Relaxed structures: Pnma Ca2Si(100) on R-3m YOF(0001)

2 cells of Ca2Si(100) on 7 of YOF(0001), with [010] along [41-50]; the film is strained by +4.2% and −3.6% in the plane and +0.0% along its normal. The learned potential PET-MAD placed the film on the substrate, for up to three pairs of terminations. DFT then relaxed up to 6 Å on each side of the interface, with the rest of the substrate held and the rest of the film rigid, and the same atoms of each slab alone.

The interface (48 Ca, 42 F, 42 O, 24 Si and 42 Y atoms), relaxed in r2SCAN+rVV10:
198
Lattice="-1.893 9.8364 0 -7.5721 -6.5576 0 0 0 56" pbc="T T F"
F -7.569 -2.182 7.268
F -3.784 -2.182 7.268
F -5.677 1.097 7.268
F -1.891 1.097 7.268
F -7.569 4.375 7.268
F -3.784 4.375 7.268
F -1.891 7.654 7.268
Y -7.572 -4.372 8.33
Y -5.679 -1.093 8.33
Y -1.893 -1.093 8.33
Y -7.572 2.186 8.33
Y -3.786 2.185 8.33
Y -5.679 5.464 8.33
Y -1.893 5.464 8.33
O -5.678 -3.279 8.901
O -7.571 0 8.901
O -3.784 0 8.901
O -9.464 3.279 8.901
O -5.678 3.279 8.901
O -1.892 3.279 8.901
O -3.784 6.558 8.901
O -7.572 -4.371 10.586
O -5.678 -1.092 10.586
O -1.893 -1.092 10.586
O -7.572 2.186 10.586
O -3.785 2.186 10.586
O -5.678 5.465 10.586
O -1.893 5.465 10.586
Y -5.68 -3.278 11.149
Y -7.573 0 11.149
Y -3.787 0 11.149
Y -0.001 0.001 11.149
Y -5.68 3.279 11.149
Y -1.894 3.279 11.149
Y -3.787 6.558 11.149
F -7.572 -2.186 12.208
F -3.786 -2.186 12.208
F -5.679 1.093 12.208
F -1.893 1.093 12.208
F -7.572 4.372 12.208
F -3.786 4.372 12.208
F -1.893 7.65 12.208
F -5.679 -3.279 13.565
F -7.572 0 13.565
F -3.786 0 13.565
F 0 0 13.565
F -5.679 3.279 13.565
F -1.893 3.279 13.565
F -3.786 6.558 13.565
Y -7.572 -2.186 14.611
Y -3.786 -2.186 14.611
Y -5.679 1.093 14.611
Y -1.893 1.093 14.611
Y -7.572 4.372 14.611
Y -3.786 4.372 14.611
Y -1.893 7.65 14.611
O -7.572 -4.372 15.167
O -5.679 -1.093 15.167
O -1.893 -1.093 15.167
O -7.572 2.186 15.167
O -3.786 2.186 15.167
O -5.679 5.465 15.167
O -1.893 5.465 15.167
O -7.572 -2.186 16.884
O -3.786 -2.186 16.884
O -5.679 1.093 16.884
O -1.893 1.093 16.884
O -7.572 4.372 16.884
O -3.786 4.372 16.884
O -1.893 7.65 16.884
Y -7.572 -4.372 17.439
Y -5.679 -1.093 17.439
Y -1.893 -1.093 17.439
Y -7.572 2.186 17.439
Y -3.786 2.186 17.439
Y -5.679 5.465 17.439
Y -1.893 5.465 17.439
F -5.679 -3.279 18.485
F -7.572 0 18.485
F -3.786 0 18.485
F 0 0 18.485
F -5.679 3.279 18.485
F -1.893 3.279 18.485
F -3.786 6.558 18.485
F -1.879 -1.092 19.846
F -5.695 5.483 19.846
F -1.873 5.467 19.833
F -7.57 -4.368 19.858
F -5.694 -1.117 19.856
F -7.559 2.174 19.851
F -3.778 2.163 19.869
Y -5.688 -3.264 20.895
Y -7.576 -0.029 20.914
Y -3.771 0.002 20.927
Y -9.443 3.249 20.889
Y -5.659 3.252 20.885
Y -1.902 3.258 20.915
Y -3.771 6.583 20.863
O -7.555 4.366 21.447
O -3.778 4.411 21.386
O -7.622 -2.199 21.509
O -3.779 -2.166 21.466
O -5.682 1.036 21.464
O -1.854 1.063 21.481
O -1.863 7.628 21.468
O -5.691 -3.243 23.115
O -5.597 3.202 23.1
O -3.758 6.641 23.137
O -7.572 -0.013 23.231
O -3.75 0.039 23.227
O -9.419 3.206 23.152
O -1.985 3.216 23.206
Y -3.814 4.474 23.645
Y -3.779 -2.212 23.721
Y -5.697 1.053 23.738
Y -7.563 4.383 23.659
Y -7.614 -2.244 23.783
Y -1.796 1.041 23.752
Y -1.871 7.629 23.774
F -7.535 -4.407 24.637
F -5.755 5.417 24.573
F -5.662 -1.188 24.79
F -1.969 5.41 24.831
F -1.77 -1.065 24.904
F -7.302 2.345 24.862
F -4.063 3.499 25.556
Ca -6.031 3.331 26.789
Ca -5.25 -1.443 27.002
Ca -2.674 4.386 27.124
Ca -1.766 -0.915 27.282
Si -4.02 1.177 27.823
Si -4.988 6.272 27.986
Si -8.623 2.928 28.388
Si -7.722 -2.003 28.454
Ca -5.883 -4.213 28.936
Ca -6.832 0.743 28.996
Ca -1.655 1.806 29.756
Ca -2.558 6.675 29.934
Ca -4.191 -1.369 30.312
Ca -5.157 3.67 30.269
Ca -8.565 2.978 31.344
Ca -7.595 -1.983 31.371
Si -5.605 -4.136 32
Si -6.568 0.789 32.004
Si -1.855 -0.856 32.091
Si -2.802 4.062 32.091
Ca -3.797 1.315 32.756
Ca -4.743 6.233 32.756
Ca -0.422 1.966 33.815
Ca -1.368 6.884 33.815
Ca -5.363 -1.537 34.066
Ca -6.309 3.381 34.066
Ca -1.986 -0.885 35.127
Ca -2.933 4.034 35.127
Si -3.922 1.286 35.789
Si -4.869 6.204 35.789
Si -7.71 -1.99 35.888
Si -8.657 2.928 35.888
Ca -5.77 -4.164 36.55
Ca -6.717 0.754 36.55
Ca -1.575 1.74 37.612
Ca -2.522 6.659 37.612
Ca -4.205 -1.314 37.863
Ca -5.151 3.604 37.863
Ca -7.581 -1.965 38.921
Ca -8.528 2.953 38.921
Si -5.644 -4.135 39.587
Si -6.59 0.783 39.587
Si -1.855 -0.856 39.683
Si -2.802 4.062 39.683
Ca -3.797 1.315 40.348
Ca -4.743 6.233 40.348
Ca -0.422 1.966 41.407
Ca -1.368 6.884 41.407
Ca -5.363 -1.537 41.658
Ca -6.309 3.381 41.658
Ca -1.986 -0.885 42.719
Ca -2.933 4.034 42.719
Si -3.922 1.286 43.381
Si -4.869 6.204 43.381
Si -7.71 -1.99 43.48
Si -8.657 2.928 43.48
Ca -5.763 -4.167 44.077
Ca -6.709 0.751 44.077
Ca -1.568 1.744 45.211
Ca -2.514 6.662 45.211
Ca -4.192 -1.314 45.539
Ca -5.139 3.604 45.539
Ca -7.488 -1.947 46.471
Ca -8.435 2.971 46.471
Si -5.697 -4.152 47.014
Si -6.643 0.766 47.014
Si -1.777 -0.848 47.546
Si -2.724 4.07 47.546
Ca -4.061 1.257 48.098
Ca -5.008 6.176 48.098
Ca -0.561 1.929 48.639
Ca -1.507 6.847 48.639

The strained slab of Pnma Ca2Si(100) alone (48 Ca and 24 Si atoms), relaxed in r2SCAN+rVV10:
72
Lattice="-1.893 9.8364 0 -7.5721 -6.5576 0 0 0 35.84" pbc="T T F"
Ca -5.156 -1.586 7.001
Ca -6.101 3.326 7.001
Ca -1.65 -0.916 7.519
Ca -2.596 4.004 7.515
Si -3.956 1.189 8.092
Si -4.904 6.107 8.092
Si -7.595 -2.056 8.647
Si -8.539 2.859 8.646
Ca -5.813 -4.266 9.165
Ca -6.756 0.653 9.172
Ca -1.546 1.656 10.094
Ca -2.49 6.569 10.092
Ca -4.169 -1.405 10.451
Ca -5.118 3.521 10.451
Ca -7.549 -2.052 11.574
Ca -8.496 2.866 11.572
Si -5.573 -4.22 12.199
Si -6.52 0.698 12.202
Si -1.811 -0.944 12.262
Si -2.758 3.974 12.262
Ca -3.752 1.227 12.926
Ca -4.699 6.145 12.926
Ca -0.378 1.877 13.986
Ca -1.324 6.795 13.986
Ca -5.319 -1.626 14.236
Ca -6.265 3.293 14.236
Ca -1.942 -0.973 15.297
Ca -2.889 3.945 15.297
Si -3.878 1.197 15.96
Si -4.825 6.116 15.96
Si -7.666 -2.079 16.058
Si -8.613 2.84 16.058
Ca -5.726 -4.252 16.72
Ca -6.673 0.666 16.72
Ca -1.531 1.652 17.782
Ca -2.478 6.57 17.782
Ca -4.16 -1.403 18.033
Ca -5.107 3.515 18.033
Ca -7.537 -2.054 19.091
Ca -8.484 2.865 19.091
Si -5.6 -4.224 19.758
Si -6.546 0.695 19.758
Si -1.811 -0.944 19.854
Si -2.758 3.974 19.854
Ca -3.752 1.227 20.518
Ca -4.699 6.145 20.518
Ca -0.378 1.877 21.578
Ca -1.324 6.795 21.578
Ca -5.319 -1.626 21.828
Ca -6.265 3.293 21.828
Ca -1.942 -0.973 22.89
Ca -2.889 3.945 22.89
Si -3.878 1.197 23.552
Si -4.825 6.116 23.552
Si -7.666 -2.079 23.65
Si -8.613 2.84 23.65
Ca -5.719 -4.255 24.248
Ca -6.665 0.663 24.248
Ca -1.524 1.656 25.381
Ca -2.47 6.574 25.381
Ca -4.148 -1.402 25.709
Ca -5.095 3.516 25.709
Ca -7.444 -2.036 26.642
Ca -8.391 2.883 26.642
Si -5.653 -4.24 27.184
Si -6.599 0.678 27.184
Si -1.733 -0.936 27.717
Si -2.679 3.982 27.717
Ca -4.017 1.169 28.269
Ca -4.963 6.087 28.269
Ca -0.517 1.841 28.809
Ca -1.463 6.759 28.809
